Relaxed structures from a DFT study of the fcc Rh(111) / Ir2Si-terminated MnP-type IrSi(101) junction

They can include metastable forms and reference structures, such as a clean host or a free molecule. Learned potentials proposed many of the starting structures, and made any amorphous part.

The stack (Ir37Rh60Si37), relaxed in r2SCAN under constraints:
134
Lattice="8.2152 0 0 0 9.5351 0 0 0 36" pbc="T T F"
Rh 0 1.603 6.5
Rh 2.738 1.603 6.5
Rh 5.477 1.603 6.5
Rh 1.369 3.986 6.5
Rh 4.108 3.986 6.5
Rh 6.846 3.986 6.5
Rh 0 6.37 6.5
Rh 2.738 6.37 6.5
Rh 5.477 6.37 6.5
Rh 1.369 8.754 6.5
Rh 4.108 8.754 6.5
Rh 6.846 8.754 6.5
Rh 1.369 0.805 8.669
Rh 4.108 0.805 8.669
Rh 6.846 0.805 8.669
Rh 0 3.189 8.669
Rh 2.738 3.189 8.669
Rh 5.477 3.189 8.669
Rh 1.369 5.573 8.669
Rh 4.108 5.573 8.669
Rh 6.846 5.573 8.669
Rh 0 7.957 8.669
Rh 2.738 7.957 8.669
Rh 5.477 7.957 8.669
Rh 2.74 0.001 10.788
Rh 5.493 0 10.802
Rh 8.209 0.01 10.808
Rh 1.363 2.405 10.802
Rh 4.111 2.392 10.793
Rh 6.852 2.404 10.805
Rh -0.001 4.785 10.828
Rh 2.733 4.776 10.816
Rh 5.48 4.772 10.822
Rh 1.359 7.147 10.815
Rh 4.107 7.136 10.8
Rh 6.841 7.145 10.824
Rh 2.717 1.612 12.915
Rh 5.5 1.622 12.925
Rh 1.365 8.725 12.935
Rh 4.134 8.706 12.907
Rh 8.211 1.627 12.965
Rh 1.351 3.986 13.017
Rh 4.108 3.99 12.977
Rh 6.863 3.978 13.032
Rh 2.736 6.347 12.99
Rh 5.463 6.36 13.025
Rh 8.193 6.36 13.037
Rh 6.855 8.709 13.001
Rh 4.108 0.749 14.996
Rh 1.345 0.78 15.113
Rh 6.873 0.772 15.135
Rh 2.767 3.157 15.147
Rh 2.743 8.042 15.081
Rh 5.474 3.21 15.201
Rh 4.095 5.537 15.225
Rh 5.484 7.959 15.249
Rh 1.361 5.643 15.254
Rh 0.016 7.978 15.295
Rh 0.021 3.249 15.389
Rh 6.788 5.629 15.355
Si 5.39 1.385 16.809
Si 2.799 1.303 16.896
Si 8.191 1.425 17.006
Si 1.843 4.167 17.026
Si 2.845 6.729 16.966
Si 6.406 4.169 17.185
Si 7.087 7.129 17.203
Ir 4.074 8.837 17.368
Ir 4.082 3.226 17.617
Ir 1.323 9.152 17.735
Ir 4.945 6.086 17.859
Ir 6.706 9.367 17.96
Ir 0.892 6.195 18.073
Ir 0.073 3.382 18.31
Si 4.706 1.51 19.325
Si 4.827 7.967 19.406
Si 4.624 4.502 19.537
Si 0.989 1.262 19.559
Ir 7.002 7.18 19.788
Si 1.064 7.878 19.812
Ir 2.68 2.87 20.05
Si 1.183 4.711 20.043
Ir 2.957 6.369 20.145
Ir 2.966 9.379 20.057
Ir 6.946 1.574 20.175
Ir 6.921 4.453 20.348
Ir 4.671 1.451 21.841
Ir 0.647 6.34 21.815
Ir 4.83 7.828 21.805
Ir 0.65 9.394 21.767
Ir 0.65 2.922 21.867
Ir 4.633 4.54 21.89
Si 6.463 6.156 22.039
Si 6.5 9.447 22.002
Si 6.472 2.984 22.119
Si 2.894 2.998 22.544
Si 2.958 9.374 22.541
Si 2.956 6.217 22.558
Si 1.038 1.437 23.589
Si 1.038 4.615 23.589
Si 1.038 7.794 23.589
Si 5.719 1.437 24.092
Si 5.719 4.615 24.092
Si 5.719 7.794 24.092
Ir 3.338 1.437 24.335
Ir 7.472 3.026 24.324
Ir 3.338 4.615 24.335
Ir 7.472 6.204 24.324
Ir 3.338 7.794 24.335
Ir 7.472 9.383 24.324
Ir 1.127 1.437 26.068
Ir 5.26 3.026 26.058
Ir 1.127 4.615 26.068
Ir 5.26 6.204 26.058
Ir 1.127 7.794 26.068
Ir 5.26 9.383 26.058
Si 2.879 3.026 26.3
Si 2.879 6.204 26.3
Si 2.879 9.383 26.3
Si 7.561 3.026 26.803
Si 7.561 6.204 26.803
Si 7.561 9.383 26.803
Si 5.673 1.437 27.822
Si 5.673 4.615 27.822
Si 5.673 7.794 27.822
Si 2.14 1.437 28.325
Si 2.14 4.615 28.325
Si 2.14 7.794 28.325
Ir 7.974 1.437 28.568
Ir 3.892 3.026 28.557
Ir 7.974 4.615 28.568
Ir 3.892 6.204 28.557
Ir 7.974 7.794 28.568
Ir 3.892 9.383 28.557

The stack (Ir37Rh60Si37), relaxed in r2SCAN under constraints:
134
Lattice="8.2152 0 0 0 9.5351 0 0 0 36" pbc="T T F"
Rh 0 1.603 6.5
Rh 2.738 1.603 6.5
Rh 5.477 1.603 6.5
Rh 1.369 3.986 6.5
Rh 4.108 3.986 6.5
Rh 6.846 3.986 6.5
Rh 0 6.37 6.5
Rh 2.738 6.37 6.5
Rh 5.477 6.37 6.5
Rh 1.369 8.754 6.5
Rh 4.108 8.754 6.5
Rh 6.846 8.754 6.5
Rh 1.369 0.805 8.669
Rh 4.108 0.805 8.669
Rh 6.846 0.805 8.669
Rh 0 3.189 8.669
Rh 2.738 3.189 8.669
Rh 5.477 3.189 8.669
Rh 1.369 5.573 8.669
Rh 4.108 5.573 8.669
Rh 6.846 5.573 8.669
Rh 0 7.957 8.669
Rh 2.738 7.957 8.669
Rh 5.477 7.957 8.669
Rh 2.734 0.03 10.788
Rh 5.483 0.023 10.775
Rh 8.206 0.023 10.789
Rh 1.365 2.399 10.822
Rh 4.108 2.403 10.826
Rh 6.844 2.409 10.808
Rh 2.741 4.763 10.813
Rh 5.493 4.766 10.833
Rh 8.212 4.77 10.83
Rh 4.116 7.139 10.784
Rh 1.355 7.157 10.804
Rh 6.844 7.154 10.805
Rh 2.727 6.369 12.927
Rh 4.126 8.736 12.867
Rh 1.345 8.798 12.923
Rh 6.847 8.77 12.934
Rh 2.712 1.614 13.014
Rh 5.488 1.574 12.99
Rh 8.189 1.583 13.015
Rh 1.364 3.984 12.991
Rh 4.115 3.963 13.018
Rh 5.487 6.351 13.002
Rh 8.205 6.358 13.015
Rh 6.869 3.968 13.061
Rh 2.732 7.996 14.996
Rh 4.099 0.751 15.091
Rh 4.094 5.62 15.149
Rh 5.495 7.959 15.117
Rh 8.179 7.96 15.134
Rh 1.36 0.796 15.24
Rh 2.773 3.212 15.229
Rh 1.364 5.573 15.202
Rh 6.815 0.777 15.279
Rh 5.49 3.134 15.26
Rh 0.059 3.178 15.329
Rh 6.806 5.518 15.396
Si 1.446 7.401 16.834
Si 4.037 7.472 16.919
Si 3.995 2.03 16.995
Si 4.981 4.594 17.044
Si 6.862 7.357 17.022
Si 7.96 1.665 17.167
Si 0.43 4.605 17.188
Ir 2.755 9.466 17.361
Ir 2.753 5.536 17.61
Ir 5.509 9.169 17.728
Ir 1.884 2.681 17.852
Ir 0.118 8.969 17.948
Ir 5.95 2.581 18.079
Ir 6.763 5.396 18.312
Si 2.141 7.249 19.335
Si 2.006 0.802 19.404
Si 2.217 4.264 19.533
Si 5.85 7.521 19.562
Si 5.78 0.893 19.813
Ir 8.053 1.604 19.783
Si 5.653 4.064 20.046
Ir 4.161 5.907 20.045
Ir 3.882 2.401 20.142
Ir 3.87 8.932 20.059
Ir 8.112 7.209 20.168
Ir 8.135 4.327 20.344
Ir 2.007 0.952 21.803
Ir 6.192 2.435 21.812
Ir 2.167 7.325 21.841
Ir 6.19 8.918 21.765
Ir 2.208 4.235 21.886
Ir 6.19 5.856 21.863
Si 0.374 2.622 22.034
Si 0.34 8.866 22
Si 0.367 5.793 22.116
Si 3.945 5.778 22.542
Si 3.88 8.938 22.539
Si 3.883 2.559 22.556
Si 5.801 0.984 23.586
Si 5.801 4.162 23.586
Si 5.801 7.34 23.586
Si 1.119 0.984 24.089
Si 1.119 4.162 24.089
Si 1.119 7.34 24.089
Ir 3.501 0.984 24.331
Ir 7.582 2.573 24.321
Ir 3.501 4.162 24.331
Ir 7.582 5.751 24.321
Ir 3.501 7.34 24.331
Ir 7.582 8.93 24.321
Ir 5.712 0.984 26.065
Ir 1.578 2.573 26.054
Ir 5.712 4.162 26.065
Ir 1.578 5.751 26.054
Ir 5.712 7.34 26.065
Ir 1.578 8.93 26.054
Si 3.959 2.573 26.297
Si 3.959 5.751 26.297
Si 3.959 8.93 26.297
Si 7.493 2.573 26.8
Si 7.493 5.751 26.8
Si 7.493 8.93 26.8
Si 1.165 0.984 27.819
Si 1.165 4.162 27.819
Si 1.165 7.34 27.819
Si 4.699 0.984 28.322
Si 4.699 4.162 28.322
Si 4.699 7.34 28.322
Ir 7.08 0.984 28.564
Ir 2.947 2.573 28.554
Ir 7.08 4.162 28.564
Ir 2.947 5.751 28.554
Ir 7.08 7.34 28.564
Ir 2.947 8.93 28.554

The stack (Ir36Rh60Si36), relaxed in r2SCAN under constraints:
132
Lattice="8.2152 0 0 0 9.5351 0 0 0 36" pbc="T T F"
Rh 0 1.603 6.5
Rh 2.738 1.603 6.5
Rh 5.477 1.603 6.5
Rh 1.369 3.986 6.5
Rh 4.108 3.986 6.5
Rh 6.846 3.986 6.5
Rh 0 6.37 6.5
Rh 2.738 6.37 6.5
Rh 5.477 6.37 6.5
Rh 1.369 8.754 6.5
Rh 4.108 8.754 6.5
Rh 6.846 8.754 6.5
Rh 1.369 0.805 8.669
Rh 4.108 0.805 8.669
Rh 6.846 0.805 8.669
Rh 0 3.189 8.669
Rh 2.738 3.189 8.669
Rh 5.477 3.189 8.669
Rh 1.369 5.573 8.669
Rh 4.108 5.573 8.669
Rh 6.846 5.573 8.669
Rh 0 7.957 8.669
Rh 2.738 7.957 8.669
Rh 5.477 7.957 8.669
Rh 0.005 0.004 10.798
Rh 2.743 0.006 10.802
Rh 5.461 0.006 10.812
Rh 1.367 2.394 10.789
Rh 4.12 2.409 10.807
Rh 6.844 2.396 10.8
Rh 2.746 4.773 10.808
Rh 5.473 4.784 10.808
Rh 8.207 4.788 10.806
Rh 4.097 7.142 10.829
Rh 1.374 7.156 10.819
Rh 6.836 7.163 10.822
Rh 0.001 1.555 12.944
Rh 2.749 1.636 12.927
Rh 1.379 4.024 12.939
Rh 5.485 1.618 12.983
Rh 4.125 3.999 13.04
Rh 6.82 3.988 12.967
Rh 2.74 6.36 13.041
Rh 5.453 6.355 13.03
Rh 8.212 6.366 12.984
Rh 1.376 8.746 12.979
Rh 4.104 8.708 12.985
Rh 6.826 8.748 12.955
Rh 0.034 3.131 14.991
Rh 1.43 0.823 15.14
Rh 4.052 0.776 15.068
Rh 2.709 3.178 15.147
Rh 6.837 0.791 15.156
Rh 1.348 5.54 15.16
Rh 6.835 5.525 15.193
Rh 2.701 7.937 15.233
Rh 5.472 7.935 15.199
Rh 8.202 8.052 15.179
Rh 5.451 3.133 15.316
Rh 4.05 5.567 15.638
Si 7.24 3.85 16.913
Si 8.139 6.578 16.925
Si 5.166 1.113 17.014
Si 0.457 0.364 17.139
Si 4.176 7.465 17.139
Si 3.409 3.929 17.274
Ir 1.182 2.761 17.359
Ir 6.66 8.832 17.46
Ir 2.942 9.505 17.514
Ir 2.077 6.153 17.703
Ir 6.058 6.004 17.834
Ir 5.428 3.16 18.158
Si 1.537 4.362 19.136
Si 1.795 8.056 19.083
Si 1.738 1.337 19.164
Si 6.234 1.073 19.323
Ir 3.974 7.249 19.611
Si 6.285 7.766 19.576
Ir 7.925 2.727 19.806
Si 6.46 4.594 19.813
Ir 8.177 6.291 19.805
Ir 3.965 1.482 19.922
Ir 8.165 9.288 19.861
Ir 3.87 4.395 19.968
Ir 5.869 6.211 21.536
Ir 1.799 7.703 21.532
Ir 5.813 9.258 21.508
Ir 1.682 1.352 21.588
Ir 5.851 2.884 21.595
Ir 1.615 4.452 21.562
Si 3.448 6.044 21.746
Si 3.473 9.317 21.73
Si 3.459 2.915 21.81
Si 8.105 2.907 22.279
Si 8.176 6.117 22.271
Si 8.137 9.277 22.298
Si 6.238 1.338 23.309
Si 6.238 4.517 23.309
Si 6.238 7.695 23.309
Si 2.704 1.338 23.812
Si 2.704 4.517 23.812
Si 2.704 7.695 23.812
Ir 4.456 2.928 24.044
Ir 4.456 6.106 24.044
Ir 4.456 9.284 24.044
Ir 0.323 1.338 24.054
Ir 0.323 4.517 24.054
Ir 0.323 7.695 24.054
Ir 6.327 1.338 25.788
Ir 2.245 2.928 25.777
Ir 6.327 4.517 25.788
Ir 2.245 6.106 25.777
Ir 6.327 7.695 25.788
Ir 2.245 9.284 25.777
Si 8.079 2.928 26.02
Si 8.079 6.106 26.02
Si 8.079 9.284 26.02
Si 4.546 2.928 26.523
Si 4.546 6.106 26.523
Si 4.546 9.284 26.523
Si 2.658 1.338 27.542
Si 2.658 4.517 27.542
Si 2.658 7.695 27.542
Si 7.34 1.338 28.044
Si 7.34 4.517 28.044
Si 7.34 7.695 28.044
Ir 4.959 1.338 28.287
Ir 0.877 2.928 28.277
Ir 4.959 4.517 28.287
Ir 0.877 6.106 28.277
Ir 4.959 7.695 28.287
Ir 0.877 9.284 28.277

The stack (Ir36Rh60Si36), relaxed in r2SCAN under constraints:
132
Lattice="8.2152 0 0 0 9.5351 0 0 0 36" pbc="T T F"
Rh 0 1.603 6.5
Rh 2.738 1.603 6.5
Rh 5.477 1.603 6.5
Rh 1.369 3.986 6.5
Rh 4.108 3.986 6.5
Rh 6.846 3.986 6.5
Rh 0 6.37 6.5
Rh 2.738 6.37 6.5
Rh 5.477 6.37 6.5
Rh 1.369 8.754 6.5
Rh 4.108 8.754 6.5
Rh 6.846 8.754 6.5
Rh 1.369 0.805 8.669
Rh 4.108 0.805 8.669
Rh 6.846 0.805 8.669
Rh 0 3.189 8.669
Rh 2.738 3.189 8.669
Rh 5.477 3.189 8.669
Rh 1.369 5.573 8.669
Rh 4.108 5.573 8.669
Rh 6.846 5.573 8.669
Rh 0 7.957 8.669
Rh 2.738 7.957 8.669
Rh 5.477 7.957 8.669
Rh 0.002 0.014 10.822
Rh 2.724 0.02 10.795
Rh 1.376 2.39 10.805
Rh 4.111 2.385 10.821
Rh 6.851 2.388 10.811
Rh 2.728 4.765 10.792
Rh 5.494 4.777 10.805
Rh 8.211 4.786 10.827
Rh 1.355 7.16 10.812
Rh 4.098 7.157 10.812
Rh 6.832 7.164 10.8
Rh 5.478 9.534 10.808
Rh 4.134 4.009 12.943
Rh 0.043 1.631 12.986
Rh 2.773 1.575 13.017
Rh 5.487 1.561 12.995
Rh 1.356 3.959 12.995
Rh 6.864 3.976 13.025
Rh 2.709 6.324 12.952
Rh 5.472 6.346 12.99
Rh 8.158 6.399 13.017
Rh 1.37 8.734 13.003
Rh 6.86 8.726 12.989
Rh 4.093 8.783 12.951
Rh 6.947 0.799 15.026
Rh 1.31 5.561 15.046
Rh 2.811 7.899 15.019
Rh 2.779 3.217 15.051
Rh 5.407 3.154 15.064
Rh 5.443 7.933 15.058
Rh 1.368 0.788 15.167
Rh 4.073 5.549 15.23
Rh 6.881 5.561 15.342
Rh 0.08 3.133 15.361
Rh 0.06 7.99 15.409
Rh 4.189 0.78 15.559
Ir 2.032 2.462 17.344
Ir 6.384 3.716 17.317
Ir 6.368 7.336 17.322
Ir 2.098 8.624 17.314
Si 4.418 2.343 17.402
Ir 2.212 5.542 17.35
Si 4.449 8.75 17.437
Ir 6.289 0.765 17.465
Si 4.711 5.527 17.51
Si 8.023 5.544 17.776
Si 8.11 8.723 18.034
Si 8.072 2.346 18.244
Si 1.775 0.76 19.029
Si 1.746 4.029 19.08
Si 1.763 7.069 19.074
Si 5.335 3.916 19.527
Si 5.317 7.155 19.533
Si 5.273 0.769 19.622
Ir 3.527 2.385 19.807
Ir 3.631 5.52 19.804
Ir 3.531 8.706 19.808
Ir 7.683 0.634 19.895
Ir 7.686 4.132 19.85
Ir 7.697 7.102 19.853
Ir 5.79 2.377 21.519
Ir 1.695 0.736 21.556
Ir 1.704 4.014 21.555
Ir 5.767 5.531 21.566
Ir 1.714 7.098 21.559
Ir 5.755 8.71 21.555
Si 8.186 2.375 21.735
Si 8.136 5.557 21.802
Si 8.157 8.682 21.795
Si 3.453 2.359 22.267
Si 3.5 5.542 22.289
Si 3.474 8.71 22.286
Si 5.371 0.769 23.307
Si 5.371 3.947 23.307
Si 5.371 7.126 23.307
Si 0.689 0.769 23.809
Si 0.689 3.947 23.809
Si 0.689 7.126 23.809
Ir 7.152 2.358 24.042
Ir 7.152 5.536 24.042
Ir 7.152 8.715 24.042
Ir 3.07 0.769 24.052
Ir 3.07 3.947 24.052
Ir 3.07 7.126 24.052
Ir 5.281 0.769 25.785
Ir 1.148 2.358 25.775
Ir 5.281 3.947 25.785
Ir 1.148 5.536 25.775
Ir 5.281 7.126 25.785
Ir 1.148 8.715 25.775
Si 3.529 2.358 26.018
Si 3.529 5.536 26.018
Si 3.529 8.715 26.018
Si 7.063 2.358 26.52
Si 7.063 5.536 26.52
Si 7.063 8.715 26.52
Si 0.735 0.769 27.54
Si 0.735 3.947 27.54
Si 0.735 7.126 27.54
Si 4.269 0.769 28.042
Si 4.269 3.947 28.042
Si 4.269 7.126 28.042
Ir 6.65 0.769 28.285
Ir 2.516 2.358 28.275
Ir 6.65 3.947 28.285
Ir 2.516 5.536 28.275
Ir 6.65 7.126 28.285
Ir 2.516 8.715 28.275

The stack (Ir37Rh60Si37), relaxed in r2SCAN under constraints:
134
Lattice="8.2152 0 0 0 9.5351 0 0 0 36" pbc="T T F"
Rh 0 1.603 6.5
Rh 2.738 1.603 6.5
Rh 5.477 1.603 6.5
Rh 1.369 3.986 6.5
Rh 4.108 3.986 6.5
Rh 6.846 3.986 6.5
Rh 0 6.37 6.5
Rh 2.738 6.37 6.5
Rh 5.477 6.37 6.5
Rh 1.369 8.754 6.5
Rh 4.108 8.754 6.5
Rh 6.846 8.754 6.5
Rh 1.369 0.805 8.669
Rh 4.108 0.805 8.669
Rh 6.846 0.805 8.669
Rh 0 3.189 8.669
Rh 2.738 3.189 8.669
Rh 5.477 3.189 8.669
Rh 1.369 5.573 8.669
Rh 4.108 5.573 8.669
Rh 6.846 5.573 8.669
Rh 0 7.957 8.669
Rh 2.738 7.957 8.669
Rh 5.477 7.957 8.669
Rh 2.728 0.014 10.796
Rh 5.481 0.012 10.8
Rh 8.205 0.008 10.821
Rh 1.37 2.394 10.817
Rh 4.105 2.396 10.826
Rh 6.849 2.394 10.832
Rh 2.742 4.773 10.81
Rh 5.48 4.766 10.821
Rh 8.214 4.769 10.813
Rh 1.368 7.157 10.801
Rh 4.106 7.151 10.785
Rh 6.849 7.155 10.802
Rh 5.483 6.365 12.943
Rh 4.072 8.744 12.902
Rh 2.735 1.601 12.998
Rh 5.489 1.613 12.99
Rh 8.211 1.59 13.022
Rh 1.368 3.989 12.984
Rh 4.107 3.978 13.003
Rh 6.854 3.977 13.026
Rh 0.006 6.341 12.996
Rh 2.709 6.345 12.954
Rh 6.857 8.736 12.966
Rh 1.36 8.761 12.973
Rh 4.153 0.744 15.096
Rh 4.116 5.66 15.115
Rh 2.785 7.961 15.113
Rh 5.43 7.956 15.082
Rh 1.394 0.794 15.199
Rh 6.82 0.769 15.204
Rh 2.731 3.19 15.247
Rh 5.478 3.172 15.227
Rh 1.384 5.597 15.197
Rh 6.823 5.633 15.187
Rh 0.003 7.927 15.243
Rh 0.04 3.18 15.276
Si 3.665 1.84 17.029
Si 3.846 4.385 17.038
Si 6.672 8 17.038
Si 1.461 8.575 16.994
Si 7.515 1.839 17.147
Si 7.301 4.409 17.107
Ir 1.454 4.098 17.498
Ir 2.803 6.563 17.474
Ir 5.568 0.352 17.703
Ir 1.508 1.303 17.848
Ir 5.574 6.006 17.774
Ir 0.105 6.542 17.855
Ir 5.562 3.079 17.984
Si 4.346 8.014 18.399
Si 2.086 3.049 19.522
Si 1.814 6.357 19.58
Si 1.981 9.44 19.595
Si 6.637 0.09 19.821
Si 6.731 6.288 19.896
Si 6.644 3.123 20.048
Ir 0.297 4.591 20.225
Ir 4.22 6.24 20.197
Ir 4.244 0.001 20.258
Ir 0.223 1.556 20.326
Ir 0.204 8.065 20.291
Ir 4.265 3.115 20.428
Ir 6.192 4.838 21.901
Ir 6.187 7.871 21.937
Ir 6.176 1.466 21.966
Ir 2.029 3.158 22.029
Ir 2.021 6.295 21.981
Ir 2.067 9.464 22.025
Si 3.819 4.735 22.149
Si 3.827 7.87 22.083
Si 3.79 1.55 22.204
Si 0.251 1.547 22.723
Si 0.247 4.715 22.682
Si 0.25 7.906 22.702
Si 6.574 3.133 23.719
Si 6.574 6.311 23.719
Si 6.574 9.49 23.719
Si 3.04 3.133 24.222
Si 3.04 6.311 24.222
Si 3.04 9.49 24.222
Ir 4.792 1.544 24.454
Ir 0.659 3.133 24.464
Ir 4.792 4.722 24.454
Ir 0.659 6.311 24.464
Ir 4.792 7.901 24.454
Ir 0.659 9.49 24.464
Ir 2.581 1.544 26.187
Ir 6.663 3.133 26.198
Ir 2.581 4.722 26.187
Ir 6.663 6.311 26.198
Ir 2.581 7.901 26.187
Ir 6.663 9.49 26.198
Si 0.2 1.544 26.43
Si 0.2 4.722 26.43
Si 0.2 7.901 26.43
Si 4.881 1.544 26.933
Si 4.881 4.722 26.933
Si 4.881 7.901 26.933
Si 2.994 3.133 27.952
Si 2.994 6.311 27.952
Si 2.994 9.49 27.952
Si 7.676 3.133 28.454
Si 7.676 6.311 28.454
Si 7.676 9.49 28.454
Ir 1.213 1.544 28.687
Ir 5.294 3.133 28.697
Ir 1.213 4.722 28.687
Ir 5.294 6.311 28.697
Ir 1.213 7.901 28.687
Ir 5.294 9.49 28.697

The stack (Ir38Rh60Si38), relaxed in r2SCAN under constraints:
136
Lattice="8.2152 0 0 0 9.5351 0 0 0 36" pbc="T T F"
Rh 0 1.603 6.5
Rh 2.738 1.603 6.5
Rh 5.477 1.603 6.5
Rh 1.369 3.986 6.5
Rh 4.108 3.986 6.5
Rh 6.846 3.986 6.5
Rh 0 6.37 6.5
Rh 2.738 6.37 6.5
Rh 5.477 6.37 6.5
Rh 1.369 8.754 6.5
Rh 4.108 8.754 6.5
Rh 6.846 8.754 6.5
Rh 1.369 0.805 8.669
Rh 4.108 0.805 8.669
Rh 6.846 0.805 8.669
Rh 0 3.189 8.669
Rh 2.738 3.189 8.669
Rh 5.477 3.189 8.669
Rh 1.369 5.573 8.669
Rh 4.108 5.573 8.669
Rh 6.846 5.573 8.669
Rh 0 7.957 8.669
Rh 2.738 7.957 8.669
Rh 5.477 7.957 8.669
Rh 1.372 2.398 10.782
Rh 4.099 2.402 10.788
Rh 6.844 2.396 10.782
Rh 0.004 4.783 10.8
Rh 2.746 4.786 10.817
Rh 5.482 4.78 10.818
Rh 1.371 7.163 10.815
Rh 4.105 7.154 10.819
Rh 6.842 7.166 10.818
Rh 0.002 9.522 10.807
Rh 2.733 9.532 10.82
Rh 5.47 9.534 10.821
Rh 2.724 1.615 12.925
Rh 5.466 1.63 12.917
Rh 8.202 1.59 12.89
Rh 6.85 3.948 12.976
Rh 1.398 3.986 12.958
Rh 4.124 3.994 13.017
Rh 0.002 6.384 12.963
Rh 2.741 6.351 13.002
Rh 5.47 6.356 12.99
Rh 1.361 8.727 13.04
Rh 4.108 8.722 12.999
Rh 6.843 8.731 13.041
Rh 1.349 0.826 15.143
Rh 4.097 0.84 15.084
Rh 6.827 0.879 15.105
Rh 0.122 3.119 15.101
Rh 6.885 5.541 15.135
Rh 2.787 3.186 15.228
Rh 1.303 5.519 15.195
Rh 5.419 3.169 15.275
Rh 4.1 5.539 15.272
Rh 0.013 7.933 15.329
Rh 2.726 7.988 15.251
Rh 5.467 7.999 15.293
Si 7.105 3.825 16.838
Si 8.059 0.25 16.924
Si 2.782 0.214 16.963
Si 5.395 0.226 16.967
Si 2.411 6.346 17.005
Si 5.756 6.339 16.962
Si 1.711 3.991 17.229
Ir 4.026 2.206 17.487
Ir 8.143 5.801 17.77
Ir 4.061 7.904 17.905
Ir 1.307 1.779 18.005
Ir 6.705 1.878 18.037
Ir 4.104 4.918 18.02
Ir 1.258 8.211 18.007
Ir 6.788 8.194 18.116
Si 6.426 4.755 19.071
Si 4.56 0.038 19.64
Si 4.504 3.13 19.664
Si 4.468 6.433 19.784
Si 0.844 0.115 19.939
Si 0.893 3.079 20.038
Si 0.989 6.374 20
Ir 2.8 1.562 20.391
Ir 2.684 8.086 20.388
Ir 6.77 0.084 20.497
Ir 6.79 2.97 20.492
Ir 2.625 4.66 20.46
Ir 6.845 6.578 20.492
Ir 0.498 1.584 22.116
Ir 0.44 4.734 22.136
Ir 0.501 8.046 22.117
Ir 4.507 0.009 22.176
Ir 4.55 3.135 22.168
Ir 4.517 6.482 22.152
Si 6.273 4.806 22.276
Si 6.304 1.557 22.423
Si 6.336 8.034 22.363
Si 2.77 4.786 22.843
Si 2.752 1.61 22.869
Si 2.73 7.979 22.868
Si 0.852 0.022 23.893
Si 0.852 3.2 23.893
Si 0.852 6.379 23.893
Si 5.534 0.022 24.396
Si 5.534 3.2 24.396
Si 5.534 6.379 24.396
Ir 3.153 0.022 24.639
Ir 7.286 1.611 24.628
Ir 3.153 3.2 24.639
Ir 7.286 4.789 24.628
Ir 3.153 6.379 24.639
Ir 7.286 7.968 24.628
Ir 0.941 0.022 26.372
Ir 5.075 1.611 26.362
Ir 0.941 3.2 26.372
Ir 5.075 4.789 26.362
Ir 0.941 6.379 26.372
Ir 5.075 7.968 26.362
Si 2.694 1.611 26.604
Si 2.694 4.789 26.604
Si 2.694 7.968 26.604
Si 7.375 1.611 27.107
Si 7.375 4.789 27.107
Si 7.375 7.968 27.107
Si 5.488 0.022 28.126
Si 5.488 3.2 28.126
Si 5.488 6.379 28.126
Si 1.954 0.022 28.629
Si 1.954 3.2 28.629
Si 1.954 6.379 28.629
Ir 7.788 0.022 28.872
Ir 3.706 1.611 28.861
Ir 7.788 3.2 28.872
Ir 3.706 4.789 28.861
Ir 7.788 6.379 28.872
Ir 3.706 7.968 28.861
